Relaxed crystal structures

Li2FeVO4 (I-4m2), relaxed in r2SCAN+U:
{"group": "I-4m2", "cell": {"a": 4.014, "c": 8.76}, "sites": [["Fe", "2a", 0, 0, 0], ["Li", "2b", 0, 0, 0.5], ["V", "2c", 0, 0.5, 0.25], ["Li", "2d", 0, 0.5, 0.75], ["O", "4e", 0, 0, 0.2366], ["O", "4f", 0, 0.5, 0.0138]]}

Mg2MnVO4 (I-4m2), relaxed in r2SCAN+U:
{"group": "I-4m2", "cell": {"a": 4.307, "c": 8.581}, "sites": [["Mn", "2a", 0, 0, 0], ["Mg", "2b", 0, 0, 0.5], ["V", "2c", 0, 0.5, 0.25], ["Mg", "2d", 0, 0.5, 0.75], ["O", "4e", 0, 0, 0.2602], ["O", "4f", 0, 0.5, 0.9943]]}

FeVO2(OH)2 (P21/m), relaxed in r2SCAN+U:
{"group": "P2_1/m", "cell": {"a": 9.929, "b": 3.051, "c": 4.623, "beta": 89.09}, "sites": [["Fe", "2e", 0.8522, 0.25, 0.0523], ["V", "2e", 0.3561, 0.25, 0.444], ["O", "2e", 0.2036, 0.25, 0.6998], ["O", "2e", 0.6958, 0.25, 0.8014], ["O", "2e", 0.0535, 0.25, 0.1959], ["O", "2e", 0.5567, 0.25, 0.3087], ["H", "2e", 0.0842, 0.25, 0.3961], ["H", "2e", 0.5891, 0.25, 0.1059]]}

Li2CrVO4 (I-4m2), relaxed in r2SCAN+U:
{"group": "I-4m2", "cell": {"a": 3.996, "c": 8.65}, "sites": [["Cr", "2a", 0, 0, 0], ["Li", "2b", 0, 0, 0.5], ["V", "2c", 0, 0.5, 0.25], ["Li", "2d", 0, 0.5, 0.75], ["O", "4e", 0, 0, 0.2327], ["O", "4f", 0, 0.5, 0.0108]]}

Mg7Mn5V4O16 (P-4m2), relaxed in r2SCAN+U:
{"group": "P-4m2", "cell": {"a": 4.322, "c": 17.239}, "sites": [["V", "1a", 0, 0, 0], ["Mn", "1b", 0.5, 0.5, 0], ["Mn", "2g", 0, 0.5, 0.1271], ["Mg", "2g", 0, 0.5, 0.8732], ["V", "2f", 0.5, 0.5, 0.2526], ["Mg", "2e", 0, 0, 0.2512], ["Mn", "2g", 0, 0.5, 0.6242], ["Mg", "2g", 0, 0.5, 0.3759], ["V", "1d", 0, 0, 0.5], ["Mg", "1c", 0.5, 0.5, 0.5], ["O", "2e", 0, 0, 0.1281], ["O", "2e", 0, 0, 0.3727], ["O", "2f", 0.5, 0.5, 0.128], ["O", "2f", 0.5, 0.5, 0.3792], ["O", "2g", 0, 0.5, 0.9932], ["O", "2g", 0, 0.5, 0.2566], ["O", "2g", 0, 0.5, 0.4947], ["O", "2g", 0, 0.5, 0.7539]]}

Mg11Mn7V6O24 (P-4m2), relaxed in r2SCAN+U:
{"group": "P-4m2", "cell": {"a": 4.319, "c": 25.811}, "sites": [["V", "1a", 0, 0, 0], ["Mn", "1b", 0.5, 0.5, 0], ["Mn", "2g", 0, 0.5, 0.085], ["Mg", "2g", 0, 0.5, 0.9152], ["V", "2f", 0.5, 0.5, 0.1688], ["Mg", "2e", 0, 0, 0.1679], ["Mn", "2g", 0, 0.5, 0.7489], ["Mg", "2g", 0, 0.5, 0.2512], ["V", "2e", 0, 0, 0.3341], ["Mg", "2f", 0.5, 0.5, 0.3342], ["Mn", "2g", 0, 0.5, 0.4171], ["Mg", "2g", 0, 0.5, 0.5829], ["V", "1c", 0.5, 0.5, 0.5], ["Mg", "1d", 0, 0, 0.5], ["O", "2e", 0, 0, 0.0856], ["O", "2e", 0, 0, 0.2491], ["O", "2e", 0, 0, 0.419], ["O", "2f", 0.5, 0.5, 0.0856], ["O", "2f", 0.5, 0.5, 0.2534], ["O", "2f", 0.5, 0.5, 0.4151], ["O", "2g", 0, 0.5, 0.9954], ["O", "2g", 0, 0.5, 0.1715], ["O", "2g", 0, 0.5, 0.3306], ["O", "2g", 0, 0.5, 0.5035], ["O", "2g", 0, 0.5, 0.6623], ["O", "2g", 0, 0.5, 0.8356]]}

Mg9Mn6V5O20 (I-4m2), relaxed in r2SCAN+U:
{"group": "I-4m2", "cell": {"a": 4.32, "c": 43.051}, "sites": [["V", "2a", 0, 0, 0], ["Mn", "2b", 0, 0, 0.5], ["Mn", "4f", 0, 0.5, 0.0509], ["Mg", "4f", 0, 0.5, 0.9492], ["V", "4e", 0, 0, 0.3988], ["Mg", "4e", 0, 0, 0.1006], ["Mn", "4f", 0, 0.5, 0.8495], ["Mg", "4f", 0, 0.5, 0.1506], ["V", "4e", 0, 0, 0.2002], ["Mg", "4e", 0, 0, 0.2997], ["Mn", "2c", 0, 0.5, 0.25], ["Mg", "2d", 0, 0.5, 0.75], ["O", "4e", 0, 0, 0.0513], ["O", "4e", 0, 0, 0.1493], ["O", "4e", 0, 0, 0.2511], ["O", "4e", 0, 0, 0.3481], ["O", "4e", 0, 0, 0.4487], ["O", "4f", 0, 0.5, 0.9972], ["O", "4f", 0, 0.5, 0.1028], ["O", "4f", 0, 0.5, 0.1982], ["O", "4f", 0, 0.5, 0.7976], ["O", "4f", 0, 0.5, 0.9014]]}

Mg7Mn5V4O16 (P-4m2), relaxed in r2SCAN:
{"group": "P-4m2", "cell": {"a": 4.295, "c": 17.218}, "sites": [["V", "1a", 0, 0, 0], ["Mn", "1b", 0.5, 0.5, 0], ["Mn", "2g", 0, 0.5, 0.1261], ["Mg", "2g", 0, 0.5, 0.873], ["V", "2f", 0.5, 0.5, 0.2527], ["Mg", "2e", 0, 0, 0.2512], ["Mn", "2g", 0, 0.5, 0.6243], ["Mg", "2g", 0, 0.5, 0.3758], ["V", "1d", 0, 0, 0.5], ["Mg", "1c", 0.5, 0.5, 0.5], ["O", "2e", 0, 0, 0.1274], ["O", "2e", 0, 0, 0.373], ["O", "2f", 0.5, 0.5, 0.128], ["O", "2f", 0.5, 0.5, 0.3789], ["O", "2g", 0, 0.5, 0.9927], ["O", "2g", 0, 0.5, 0.2563], ["O", "2g", 0, 0.5, 0.4947], ["O", "2g", 0, 0.5, 0.7541]]}

Mg7Mn5V4O16 (P4mm), relaxed in r2SCAN+U:
{"group": "P4mm", "cell": {"a": 4.319, "c": 17.232}, "sites": [["Mn", "1a", 0, 0, 0], ["Mg", "1b", 0.5, 0.5, -0.0013], ["O", "2c", 0.5, 0, 0.9974], ["Mn", "2c", 0.5, 0, 0.1282], ["O", "1a", 0, 0, 0.1309], ["O", "1b", 0.5, 0.5, 0.1238], ["V", "1a", 0, 0, 0.2559], ["V", "1b", 0.5, 0.5, 0.254], ["O", "2c", 0.5, 0, 0.2575], ["V", "2c", 0.5, 0, 0.3819], ["O", "1a", 0, 0, 0.3797], ["O", "1b", 0.5, 0.5, 0.3784], ["Mn", "1a", 0, 0, 0.5076], ["Mn", "1b", 0.5, 0.5, 0.5074], ["O", "2c", 0.5, 0, 0.51], ["Mg", "2c", 0.5, 0, 0.6341], ["O", "1a", 0, 0, 0.6353], ["O", "1b", 0.5, 0.5, 0.6354], ["Mg", "1a", 0, 0, 0.7547], ["Mg", "1b", 0.5, 0.5, 0.7555], ["O", "2c", 0.5, 0, 0.755], ["Mg", "2c", 0.5, 0, 0.8755], ["O", "1a", 0, 0, 0.8732], ["O", "1b", 0.5, 0.5, 0.877]]}

Mg7Mn5V4O16 (R3m), relaxed in r2SCAN+U:
{"group": "R3m", "cell": {"a": 6.079, "c": 30.053}, "sites": [["V", "3a", 0, 0, 0], ["V", "9b", 0.5003, 0.4997, -0.0011], ["Mn", "3a", 0, 0, 0.2506], ["Mg", "9b", 0.5, 0.5, 0.2494], ["Mg", "3a", 0, 0, 0.5017], ["Mg", "9b", 0.4999, 0.5001, 0.5021], ["Mn", "3a", 0, 0, 0.7515], ["Mn", "9b", 0.5, 0.5, 0.7513], ["O", "3a", 0, 0, 0.1297], ["O", "9b", 0.5001, 0.4999, 0.1293], ["O", "3a", 0, 0, 0.374], ["O", "9b", 0.499, 0.501, 0.3745], ["O", "3a", 0, 0, 0.6222], ["O", "9b", 0.4949, 0.5051, 0.6235], ["O", "3a", 0, 0, 0.8759], ["O", "9b", 0.5035, 0.4965, 0.8751]]}
